Relaxed structures from a DFT study of an N dangling bond (backed by two Si) near the interface of Si3N4 on Si(111)

They can include metastable forms and reference structures, such as a clean host or a free molecule. Learned potentials proposed many of the starting structures, and made any amorphous part.

A periodic cell (H24N83Si172, charge -1), relaxed in r2SCAN:
279
Lattice="11.5491 0 0 0 13.3358 0 -0.9832 0.6514 26.3475" pbc="T T T"
Si 7.438 6.503 0.429
Si 11.139 6.679 0.413
Si 3.588 6.86 0.558
Si 1.807 10.163 0.634
Si 11.297 0.356 0.684
Si 1.641 3.441 0.662
Si 5.295 3.568 0.711
Si 5.681 10.21 0.714
Si 3.533 0.226 0.776
Si 9.334 10.25 0.912
Si 9.351 3.397 1.015
Si 7.54 0.178 1.11
Si 11.321 8.995 1.219
Si 1.617 5.722 1.267
Si 7.483 8.863 1.372
Si 3.696 9.062 1.425
Si 5.453 5.744 1.505
Si 1.615 12.399 1.452
Si 5.501 12.42 1.533
Si 7.275 2.459 1.598
Si 9.329 5.677 1.584
Si 3.515 2.393 1.661
Si 11.321 2.416 1.761
Si 9.493 12.441 1.766
Si 1.661 5.712 3.716
Si 11.331 9.016 3.696
Si 3.645 9.045 3.793
Si 7.458 8.988 3.778
Si 1.648 12.398 3.834
Si 7.394 2.416 3.94
Si 5.52 5.75 3.873
Si 9.359 5.727 3.922
Si 5.506 12.419 3.877
Si 3.58 2.392 3.979
Si 11.303 2.377 4.058
Si 9.447 12.398 4.054
Si 1.695 7.925 4.552
Si 9.406 7.96 4.618
Si 3.587 11.271 4.588
Si 7.44 11.255 4.588
Si 5.506 1.284 4.739
Si 3.574 4.635 4.65
Si 7.425 4.629 4.702
Si 11.309 4.631 4.672
Si 5.534 7.956 4.666
Si 11.348 11.213 4.668
Si 1.677 1.25 4.756
Si 9.33 1.299 4.763
Si 1.697 7.922 6.94
Si 3.601 11.275 6.939
Si -0.258 4.611 7.031
Si 3.593 4.611 7.032
Si 7.446 4.619 7.049
Si 9.383 7.945 6.982
Si 5.521 7.957 7.021
Si -0.225 11.272 7.013
Si 7.424 11.28 6.968
Si 1.682 1.266 7.098
Si 5.525 1.285 7.08
Si 9.338 1.279 7.108
Si 1.698 10.153 7.723
Si 9.361 10.177 7.712
Si -0.233 6.832 7.764
Si 3.607 6.819 7.809
Si 7.44 6.843 7.791
Si 5.506 10.187 7.793
Si -0.26 13.509 7.849
Si 3.616 13.464 7.804
Si 1.657 3.511 7.852
Si 5.535 3.516 7.868
Si 9.356 3.498 7.872
Si 7.412 13.482 7.886
Si 1.695 10.181 10.046
Si 9.354 10.176 10.036
Si -0.232 6.819 10.11
Si 7.416 6.828 10.141
Si 3.634 13.456 10.136
Si 1.646 3.516 10.228
Si 9.344 3.475 10.248
Si 3.626 6.789 10.176
Si 5.5 10.187 10.16
Si -0.255 13.545 10.219
Si 5.569 3.51 10.254
Si 7.403 13.478 10.275
Si -0.248 9.078 10.721
Si 3.61 2.354 10.833
Si 3.562 9.027 10.848
Si 7.447 9.062 10.843
Si 9.355 5.738 10.875
Si 1.695 12.392 10.887
Si 9.375 12.36 10.894
Si 1.681 5.754 11.014
Si -0.28 2.438 11.122
Si 5.545 5.726 11.114
Si 5.474 12.355 11.124
Si 7.444 2.345 11.175
Si -0.276 9.082 13.009
Si 3.596 2.343 13.128
Si 9.348 5.807 13.192
Si 3.476 9.047 13.164
Si 7.396 9.079 13.164
Si 9.384 12.342 13.214
Si 1.673 12.447 13.222
Si 1.766 5.807 13.404
Si -0.304 2.57 13.555
Si 5.579 5.736 13.559
Si 5.401 12.31 13.565
Si 7.462 2.304 13.65
Si 9.364 8.049 13.881
Si -0.198 11.252 13.899
Si 1.653 1.36 14.032
Si 5.431 8.094 14.021
Si 7.453 11.243 14.03
Si 3.627 4.473 14.084
Si 1.527 8.064 14.088
Si -0.262 5.035 14.208
Si 3.388 11.12 14.194
Si 9.529 1.065 14.3
Si 5.301 1.203 14.343
Si 7.617 4.663 14.333
H 7.641 11.035 15.498
N 9.681 8.23 15.597
N 5.388 8.704 15.644
N 0.156 11.226 15.636
N 1.933 1.442 15.743
N 3.501 3.864 15.682
H 7.023 2.152 15.775
N -0.559 5.874 15.821
N 1.036 8.433 15.81
N 3.002 10.454 15.834
N 9.838 13.565 15.85
N 8.055 4.838 16.027
H 9.356 9.114 15.979
N 4.755 1.213 16.072
H 6.136 8.351 16.238
Si 3.324 2.23 16.316
Si -0.426 7.619 16.326
Si 1.33 10.11 16.344
H 1.527 0.753 16.38
H -0.364 3.165 16.631
Si 9.688 5.012 16.623
Si 4.298 9.567 16.657
Si -0.583 12.394 16.672
N 7.111 2.259 16.785
N 10.197 3.365 16.752
Si 7.06 3.955 17.24
Si 8.744 13.321 17.181
Si 3.994 4.398 17.267
N 7.019 12.994 17.27
Si 5.927 1.143 17.384
N 5.596 4.651 17.474
H 3.224 7.617 17.532
H 8.204 7.855 17.539
H 3.525 12.406 17.612
H 1.963 5.437 17.68
N 5.204 10.56 17.718
N 9.662 11.882 17.651
N 3.654 8.496 17.811
N 0.64 13.055 17.756
N 3.255 2.867 17.89
N 2.911 5.531 18.026
N 0.988 10.409 18.039
N 10.844 8.152 18.056
Si 6.593 11.497 18.071
H 0.319 0.576 18.204
Si 9.576 2.699 18.205
N 9.578 5.791 18.158
N 9.337 1.028 18.394
Si 9.283 7.417 18.416
N 7.84 10.353 18.538
N 3.218 12.151 18.546
N 8.122 3.608 18.609
Si 1.552 11.943 18.744
H 10.024 5.319 18.936
N 5.13 1.422 19.028
H 0.104 3.52 19.015
Si 0.09 9.336 19.058
Si 9.24 11.203 19.135
Si 4.44 11.136 19.23
N -0.641 2.895 19.293
Si 4.441 8.366 19.322
N 6.136 8.11 19.373
Si 3.764 2.556 19.454
N 5.873 12.06 19.521
H 7.322 1.054 19.555
Si 3.068 5.573 19.741
Si 7.35 9.247 19.696
Si 8.694 0.66 19.93
H 1.646 1.726 19.956
N 8.485 7.765 20
N 10.343 10.16 20.011
Si 7.738 4.149 20.155
N 3.72 7.106 20.16
Si 5.593 13.587 20.207
N 4.057 4.162 20.255
N 6.579 5.404 20.278
N 4.114 9.781 20.31
N 8.595 12.322 20.296
N 1.196 9.006 20.364
N 2.464 1.986 20.501
N 1.509 6.135 20.467
Si 6.834 6.998 20.467
N 1.514 11.974 20.48
Si 2.199 7.672 20.829
H 9.098 7.828 20.822
Si 10.394 3.179 20.885
N 9.212 4.452 20.926
N 9.205 1.807 21.12
N 6.728 3.198 21.209
Si 5.486 4.406 21.228
N 7.203 9.943 21.226
N 4.376 12.992 21.323
Si 1.357 10.487 21.387
N 6.629 0.625 21.601
N 0.215 3.945 21.601
Si 0.532 5.571 21.73
Si 7.722 11.573 21.717
Si 2.772 12.515 21.682
Si 10.19 10.131 21.794
Si 7.659 1.977 21.965
N 6.563 7.357 22.135
Si 3.725 9.557 22.105
Si 2.164 2.033 22.22
N 10.569 6.346 22.26
N 2.673 8.122 22.424
N 2.74 10.899 22.367
Si 9.448 5.05 22.482
N 0.138 10.428 22.521
Si 6.616 8.972 22.558
N 9.11 11.221 22.614
Si 5.515 13.156 22.617
N 9.563 8.754 22.76
N 2.394 13.713 22.81
N 5.198 5.017 22.857
N 6.503 11.864 23.02
N 5.07 9.493 23.094
N 3.508 2.679 23.175
N 0.833 2.326 23.266
N 8.044 5.457 23.296
N 1.343 5.611 23.285
Si 6.474 6.111 23.367
N 10.16 3.895 23.567
Si 0.398 4.002 23.584
Si 10.434 7.477 23.554
N 7.941 2.001 23.652
Si 1.84 7.264 23.762
Si 8.898 9.972 23.812
Si 3.358 1.119 24.037
Si 4.444 3.876 23.984
N 5.029 0.61 24.053
N 0.382 8.149 24.094
N 7.285 9.545 24.099
Si 5.916 10.633 24.081
Si 0.207 9.886 24.165
Si 6.462 1.606 24.542
Si 9.287 2.805 24.568
N 5.714 3.066 24.844
Si 0.703 1.961 24.925
H 3.823 7.479 24.91
N 10.195 10.186 24.907
Si 8.372 5.685 24.963
H 2.098 11.054 24.957
H 6.413 3.742 25.15
N 6.745 6.449 25.134
N 9.684 6.863 25.074
N 2.84 7.422 25.159
H 4.974 12.27 25.229
N 10.474 1.592 25.334
N 0.738 3.653 25.348
H 3.104 5.287 25.348
N 1.176 10.754 25.252
H 10.202 11.128 25.282
N 2.243 1.125 25.402
N 3.847 4.602 25.403
N 5.026 11.258 25.373
N 8.548 4.06 25.626
H 7.757 13.369 25.563
N 7.143 0.791 25.833
H 8.148 11.291 25.823

A periodic cell (H24N83Si172, charge +1), relaxed in r2SCAN:
279
Lattice="11.5491 0 0 0 13.3358 0 -0.9832 0.6514 26.3475" pbc="T T T"
Si 7.423 6.519 0.453
Si 11.139 6.699 0.523
Si 1.624 3.411 0.622
Si 3.567 6.842 0.577
Si 11.279 0.321 0.73
Si 5.293 3.561 0.726
Si 1.783 10.205 0.667
Si 5.671 10.197 0.702
Si 3.532 0.209 0.799
Si 9.309 10.239 0.935
Si 9.345 3.388 1.021
Si 7.53 0.17 1.133
Si 1.61 5.688 1.289
Si 11.313 9.018 1.285
Si 7.463 8.857 1.393
Si 3.676 9.061 1.402
Si 5.443 5.737 1.515
Si 1.612 12.411 1.512
Si 5.495 12.402 1.544
Si 3.502 2.387 1.649
Si 7.269 2.453 1.613
Si 9.305 5.669 1.61
Si 11.316 2.403 1.76
Si 9.472 12.423 1.799
Si 1.659 5.693 3.736
Si 11.327 9.019 3.734
Si 3.637 9.038 3.783
Si 7.448 8.981 3.796
Si 5.509 5.747 3.885
Si 9.348 5.713 3.948
Si 1.647 12.399 3.88
Si 5.501 12.408 3.887
Si 3.57 2.387 3.974
Si 7.389 2.412 3.953
Si 11.303 2.373 4.062
Si 9.439 12.39 4.082
Si 1.695 7.915 4.555
Si 9.397 7.952 4.627
Si 7.433 11.247 4.603
Si 3.586 11.258 4.598
Si 5.497 1.277 4.735
Si 3.571 4.624 4.661
Si 7.411 4.622 4.716
Si 11.304 4.622 4.684
Si 5.521 7.953 4.67
Si 11.343 11.214 4.696
Si 1.674 1.253 4.773
Si 9.328 1.297 4.768
Si 1.697 7.916 6.944
Si 3.601 11.265 6.947
Si -0.26 4.605 7.042
Si 3.594 4.604 7.042
Si 9.381 7.94 6.99
Si 5.516 7.954 7.025
Si -0.227 11.268 7.034
Si 7.421 11.275 6.979
Si 1.682 1.266 7.112
Si 5.521 1.281 7.079
Si 9.337 1.277 7.113
Si 7.441 4.614 7.06
Si 1.698 10.146 7.727
Si 9.357 10.172 7.718
Si -0.234 6.827 7.764
Si 3.606 6.814 7.809
Si 7.436 6.841 7.79
Si 5.505 10.181 7.8
Si 3.616 13.458 7.803
Si 1.656 3.509 7.858
Si 5.534 3.508 7.872
Si 9.353 3.494 7.875
Si -0.261 13.508 7.853
Si 7.41 13.48 7.884
Si 1.697 10.178 10.049
Si 9.355 10.172 10.04
Si -0.229 6.815 10.109
Si 7.418 6.827 10.139
Si 3.637 13.452 10.135
Si 1.65 3.514 10.23
Si 9.345 3.473 10.249
Si 3.63 6.787 10.174
Si 5.502 10.184 10.165
Si -0.253 13.543 10.221
Si 5.572 3.506 10.256
Si 7.404 13.477 10.274
Si -0.246 9.074 10.716
Si 3.614 2.349 10.827
Si 3.565 9.024 10.843
Si 7.448 9.06 10.844
Si 9.357 5.736 10.867
Si 1.697 12.391 10.882
Si 9.375 12.357 10.888
Si 1.687 5.752 11.006
Si -0.276 2.436 11.114
Si 5.55 5.723 11.105
Si 5.478 12.354 11.121
Si 7.446 2.343 11.172
Si -0.27 9.077 13.003
Si 3.607 2.34 13.121
Si 9.356 5.804 13.185
Si 3.485 9.049 13.156
Si 7.402 9.078 13.163
Si 9.386 12.337 13.207
Si 1.678 12.45 13.217
Si 1.782 5.806 13.392
Si -0.293 2.568 13.542
Si 5.591 5.74 13.546
Si 7.47 2.306 13.646
Si 5.41 12.312 13.561
Si 9.369 8.045 13.873
Si -0.192 11.249 13.886
Si 1.664 1.363 14.026
Si 5.438 8.093 14.013
Si 7.458 11.242 14.03
Si 3.646 4.473 14.065
Si 1.539 8.061 14.073
Si -0.245 5.028 14.181
Si 3.395 11.126 14.178
Si 9.539 1.066 14.28
Si 5.317 1.206 14.335
Si 7.623 4.664 14.326
H 7.643 11.035 15.501
N 9.687 8.222 15.595
N 5.388 8.698 15.641
N 0.158 11.22 15.63
N 1.942 1.459 15.742
N 3.539 3.867 15.671
H 7.081 2.172 15.791
N -0.537 5.871 15.802
N 1.049 8.43 15.803
N 3.007 10.463 15.827
N 9.852 13.575 15.841
N 8.063 4.846 16.029
H 9.384 9.122 15.962
N 4.77 1.221 16.072
H 6.141 8.351 16.232
Si 3.339 2.238 16.306
Si -0.413 7.611 16.299
Si 1.338 10.108 16.324
H 1.54 0.766 16.376
H -0.361 3.149 16.579
Si 9.702 5.019 16.588
Si 4.3 9.573 16.636
Si -0.575 12.399 16.65
N 10.212 3.373 16.742
N 7.135 2.275 16.805
Si 4.036 4.399 17.241
Si 8.759 13.33 17.165
Si 7.087 3.97 17.254
N 7.032 13.008 17.263
Si 5.942 1.154 17.369
N 5.625 4.66 17.515
H 3.237 7.625 17.508
H 8.18 7.84 17.52
N 9.676 11.894 17.646
H 3.527 12.428 17.598
H 2.016 5.467 17.667
N 5.209 10.562 17.71
N 0.646 13.055 17.744
N 3.648 8.508 17.802
N 3.271 2.886 17.886
N 2.97 5.554 18
N 10.851 8.146 18.047
N 1.006 10.403 18.033
Si 6.601 11.508 18.044
N 9.594 5.797 18.132
H 0.321 0.573 18.192
Si 9.59 2.708 18.184
N 9.351 1.038 18.387
Si 9.282 7.423 18.374
N 7.848 10.364 18.517
N 3.225 12.171 18.533
N 8.161 3.626 18.633
Si 1.559 11.943 18.719
H 10.226 5.399 18.817
N 5.142 1.431 19.024
H 0.171 3.44 18.995
Si 0.088 9.338 19.028
Si 9.244 11.215 19.119
Si 4.447 11.154 19.204
N -0.636 2.909 19.291
Si 4.447 8.386 19.296
Si 3.789 2.561 19.44
N 6.134 8.111 19.354
N 5.886 12.064 19.507
H 7.325 1.085 19.554
Si 3.174 5.577 19.693
Si 7.346 9.253 19.657
Si 8.691 0.671 19.907
H 1.734 1.584 19.967
N 8.485 7.778 19.972
N 10.345 10.158 19.996
Si 7.804 4.197 20.168
N 3.736 7.128 20.166
Si 5.587 13.587 20.191
N 4.097 4.167 20.266
N 6.614 5.419 20.279
N 4.108 9.794 20.292
N 8.595 12.334 20.288
N 1.573 6.103 20.428
N 1.173 8.989 20.363
N 2.49 1.996 20.507
Si 6.843 7.016 20.454
N 1.523 11.972 20.463
Si 2.206 7.681 20.803
H 9.084 7.9 20.794
Si 10.382 3.148 20.866
N 9.304 4.547 20.961
N 9.201 1.83 21.11
N 6.809 3.246 21.24
Si 5.535 4.415 21.233
N 7.186 9.932 21.195
N 4.379 12.965 21.305
Si 1.344 10.495 21.368
N 6.6 0.656 21.589
N 0.235 3.858 21.633
Si 0.61 5.44 21.569
Si 7.711 11.555 21.68
Si 2.782 12.495 21.667
Si 10.196 10.119 21.762
Si 7.657 1.967 21.972
N 6.561 7.355 22.127
Si 3.736 9.59 22.065
Si 2.176 1.976 22.222
N 2.649 8.127 22.412
N 2.719 10.887 22.364
Si 6.593 8.973 22.527
N 0.124 10.458 22.508
Si 9.46 4.96 22.58
N -0.64 6.233 22.624
N 9.095 11.171 22.568
Si 5.512 13.152 22.601
N 9.587 8.689 22.738
N 2.426 13.677 22.813
N 5.236 5.009 22.87
N 6.512 11.863 22.995
N 5.057 9.5 23.071
N 0.787 2.181 23.244
N 3.472 2.683 23.204
N 8.122 5.554 23.328
N 0.826 5.77 23.293
Si 6.498 6.131 23.381
N 10.099 3.733 23.543
Si 0.273 3.802 23.564
N 7.924 1.938 23.661
Si 10.443 7.573 23.732
Si 1.805 7.511 23.792
Si 8.874 9.947 23.771
N 5.025 0.595 24.046
Si 4.468 3.856 23.996
Si 3.357 1.093 24.056
N 7.272 9.526 24.065
Si 5.916 10.634 24.064
N 0.371 8.305 24.201
Si 0.169 10.05 24.184
Si 6.447 1.566 24.557
Si 9.232 2.707 24.619
N 5.724 3.041 24.845
Si 0.688 1.858 24.932
H 3.787 7.245 24.898
N 10.138 10.217 24.88
Si 8.373 5.709 25.035
H 1.992 11.319 24.971
N 6.75 6.458 25.145
N 2.81 7.37 25.143
H 6.424 3.709 25.165
N 9.699 6.887 25.16
H 4.996 12.265 25.232
N 0.726 3.594 25.28
N 1.107 10.927 25.267
H 10.06 11.124 25.323
N 2.232 1.069 25.409
N 10.454 1.534 25.36
N 3.854 4.594 25.4
H 3.058 5.215 25.365
N 5.038 11.252 25.361
N 8.551 4.048 25.619
H 7.737 13.339 25.593
H 8.117 11.275 25.845
N 7.146 0.783 25.854

A periodic cell (H24N83Si172, net moment 1 μB), relaxed in r2SCAN:
279
Lattice="11.5491 0 0 0 13.3358 0 -0.9832 0.6514 26.3475" pbc="T T T"
Si 7.441 6.496 0.418
Si 11.139 6.676 0.403
Si 3.587 6.858 0.549
Si 1.809 10.157 0.625
Si 11.289 0.354 0.675
Si 1.638 3.44 0.651
Si 5.29 3.57 0.696
Si 5.684 10.211 0.709
Si 3.527 0.225 0.77
Si 9.333 10.249 0.907
Si 9.346 3.394 1.01
Si 7.538 0.177 1.107
Si 11.326 8.995 1.213
Si 1.622 5.723 1.268
Si 7.489 8.861 1.376
Si 3.706 9.062 1.428
Si 5.463 5.747 1.504
Si 1.617 12.399 1.456
Si 5.501 12.422 1.536
Si 7.275 2.46 1.604
Si 9.339 5.678 1.587
Si 3.522 2.396 1.66
Si 11.329 2.418 1.76
Si 9.495 12.44 1.763
Si 1.661 5.712 3.714
Si 11.331 9.015 3.69
Si 3.645 9.045 3.792
Si 7.459 8.987 3.777
Si 1.646 12.397 3.834
Si 7.392 2.419 3.942
Si 9.359 5.729 3.921
Si 5.52 5.751 3.87
Si 5.503 12.42 3.877
Si 3.579 2.392 3.975
Si 9.445 12.398 4.05
Si 11.3 2.378 4.055
Si 1.697 7.927 4.554
Si 9.411 7.963 4.62
Si 3.59 11.272 4.593
Si 7.442 11.255 4.591
Si 5.509 1.286 4.743
Si 3.577 4.638 4.652
Si 7.428 4.632 4.706
Si 11.313 4.635 4.674
Si 5.537 7.958 4.669
Si 11.35 11.212 4.669
Si 1.68 1.252 4.757
Si 9.332 1.299 4.766
Si 1.697 7.921 6.94
Si 3.6 11.274 6.941
Si -0.258 4.611 7.031
Si 3.594 4.611 7.032
Si 9.383 7.945 6.982
Si 5.521 7.957 7.022
Si -0.226 11.272 7.012
Si 7.423 11.281 6.968
Si 1.681 1.267 7.097
Si 5.524 1.286 7.082
Si 9.337 1.278 7.109
Si 7.446 4.619 7.051
Si 1.7 10.153 7.725
Si 9.362 10.178 7.715
Si -0.231 6.834 7.766
Si 3.609 6.82 7.811
Si 7.442 6.844 7.794
Si 5.508 10.188 7.797
Si 3.618 13.465 7.807
Si 1.659 3.513 7.854
Si 5.538 3.518 7.872
Si 9.359 3.499 7.874
Si -0.258 13.509 7.851
Si 7.414 13.482 7.89
Si 1.694 10.181 10.046
Si 9.353 10.177 10.037
Si -0.233 6.818 10.11
Si 7.415 6.827 10.142
Si 3.634 13.455 10.138
Si 1.645 3.516 10.229
Si 9.343 3.474 10.248
Si 3.626 6.788 10.177
Si 5.499 10.187 10.162
Si -0.255 13.545 10.219
Si 5.569 3.51 10.256
Si 7.401 13.477 10.277
Si -0.246 9.079 10.724
Si 3.612 2.355 10.836
Si 7.449 9.062 10.847
Si 9.357 5.738 10.876
Si 3.563 9.027 10.852
Si 1.697 12.393 10.889
Si 9.377 12.361 10.898
Si 1.683 5.755 11.016
Si -0.278 2.439 11.125
Si 5.547 5.726 11.118
Si 5.476 12.355 11.128
Si 7.445 2.346 11.178
Si -0.279 9.082 13.01
Si 3.595 2.341 13.129
Si 9.344 5.804 13.192
Si 3.474 9.047 13.166
Si 7.394 9.078 13.165
Si 9.381 12.341 13.216
Si 1.673 12.445 13.222
Si 1.764 5.809 13.403
Si 7.459 2.302 13.65
Si -0.305 2.571 13.556
Si 5.577 5.736 13.56
Si 5.399 12.309 13.566
Si 9.366 8.049 13.884
Si -0.196 11.254 13.904
Si 1.655 1.359 14.035
Si 5.432 8.095 14.026
Si 7.454 11.242 14.034
Si 3.628 4.471 14.087
Si 1.527 8.067 14.093
Si -0.262 5.04 14.213
Si 3.389 11.121 14.198
Si 9.533 1.066 14.305
Si 5.303 1.204 14.347
Si 7.619 4.662 14.337
H 7.642 11.035 15.501
N 9.683 8.228 15.597
N 5.389 8.706 15.645
N 0.157 11.228 15.638
N 1.935 1.439 15.743
N 3.5 3.863 15.682
H 7.027 2.148 15.776
N -0.557 5.874 15.822
N 1.036 8.435 15.81
N 3.003 10.454 15.834
N 9.838 13.565 15.85
N 8.057 4.835 16.027
H 9.35 9.107 15.984
N 4.757 1.213 16.071
H 6.143 8.36 16.238
Si 3.325 2.229 16.317
Si -0.425 7.62 16.33
Si 1.331 10.111 16.347
H 1.524 0.755 16.383
H -0.359 3.168 16.639
Si 9.69 5.011 16.626
Si 4.298 9.567 16.66
Si -0.582 12.395 16.676
N 7.112 2.257 16.786
N 10.2 3.364 16.75
Si 7.061 3.954 17.24
Si 8.743 13.32 17.183
Si 3.994 4.397 17.268
N 7.018 12.992 17.27
Si 5.928 1.141 17.386
N 5.597 4.651 17.469
H 3.222 7.616 17.531
H 8.204 7.854 17.538
H 3.525 12.408 17.615
H 1.962 5.433 17.679
N 5.203 10.56 17.72
N 9.662 11.881 17.651
N 3.652 8.495 17.812
N 0.64 13.058 17.758
N 3.256 2.867 17.889
N 2.911 5.531 18.024
N 0.987 10.41 18.041
N 10.844 8.152 18.056
Si 6.593 11.497 18.073
H 0.315 0.576 18.208
Si 9.577 2.698 18.204
N 9.58 5.791 18.159
N 9.338 1.027 18.394
Si 9.282 7.416 18.416
N 7.84 10.352 18.537
N 3.218 12.152 18.548
N 8.123 3.607 18.607
Si 1.552 11.945 18.746
H 10.024 5.318 18.939
N 5.129 1.42 19.028
H 0.106 3.519 19.015
Si 0.089 9.335 19.059
Si 9.239 11.202 19.135
Si 4.439 11.135 19.231
N -0.639 2.893 19.292
Si 4.439 8.365 19.322
N 6.135 8.111 19.372
Si 3.763 2.554 19.454
N 5.873 12.059 19.523
H 7.322 1.053 19.555
Si 3.067 5.572 19.739
Si 7.349 9.247 19.696
Si 8.694 0.658 19.929
H 1.645 1.722 19.954
N 8.483 7.764 19.999
N 10.342 10.159 20.011
Si 7.737 4.148 20.152
N 3.72 7.104 20.16
Si 5.59 13.585 20.208
N 4.055 4.16 20.254
N 6.578 5.404 20.276
N 4.113 9.78 20.311
N 8.595 12.321 20.296
N 1.195 9.006 20.364
N 2.461 1.985 20.499
N 1.507 6.135 20.464
Si 6.833 6.998 20.463
N 1.513 11.974 20.482
Si 2.198 7.671 20.826
H 9.098 7.827 20.82
Si 10.393 3.176 20.882
N 9.211 4.449 20.923
N 9.204 1.806 21.121
N 6.727 3.197 21.205
Si 5.485 4.404 21.223
N 7.202 9.943 21.227
N 4.374 12.991 21.325
Si 1.356 10.486 21.387
N 6.628 0.624 21.602
N 0.212 3.946 21.604
Si 0.531 5.573 21.726
Si 7.721 11.573 21.717
Si 2.771 12.513 21.683
Si 10.188 10.132 21.792
Si 7.656 1.977 21.961
N 6.562 7.356 22.133
Si 3.724 9.556 22.104
Si 2.161 2.029 22.216
N 10.568 6.346 22.258
N 2.671 8.121 22.424
N 2.738 10.898 22.37
Si 9.447 5.049 22.477
N 0.136 10.428 22.521
Si 6.615 8.971 22.556
N 9.109 11.221 22.616
Si 5.514 13.154 22.617
N 9.562 8.754 22.759
N 2.392 13.711 22.811
N 5.197 5.014 22.853
N 6.503 11.863 23.022
N 5.068 9.49 23.096
N 3.503 2.679 23.175
N 0.828 2.321 23.262
N 8.043 5.455 23.292
N 1.341 5.61 23.284
Si 6.472 6.109 23.36
Si 10.433 7.477 23.549
N 10.157 3.896 23.568
Si 0.394 3.999 23.573
N 7.933 2.006 23.651
Si 1.837 7.263 23.756
Si 8.896 9.971 23.811
Si 3.357 1.119 24.033
Si 4.44 3.877 23.978
N 5.027 0.61 24.055
N 0.38 8.147 24.096
N 7.284 9.543 24.101
Si 5.915 10.631 24.079
Si 0.204 9.884 24.161
Si 6.455 1.609 24.541
Si 9.279 2.805 24.561
Si 0.698 1.959 24.919
N 5.705 3.068 24.853
H 3.818 7.522 24.902
N 10.194 10.187 24.91
H 2.094 11.059 24.947
Si 8.372 5.682 24.955
H 6.406 3.746 25.147
N 6.744 6.445 25.132
N 9.683 6.861 25.072
N 2.839 7.426 25.156
N 1.178 10.751 25.249
H 4.973 12.27 25.225
N 10.469 1.592 25.332
N 0.735 3.651 25.344
H 3.102 5.301 25.336
H 10.202 11.136 25.268
N 2.239 1.125 25.401
N 3.839 4.609 25.395
N 5.027 11.258 25.373
N 8.545 4.06 25.627
H 7.751 13.374 25.558
N 7.142 0.798 25.833
H 8.142 11.291 25.821
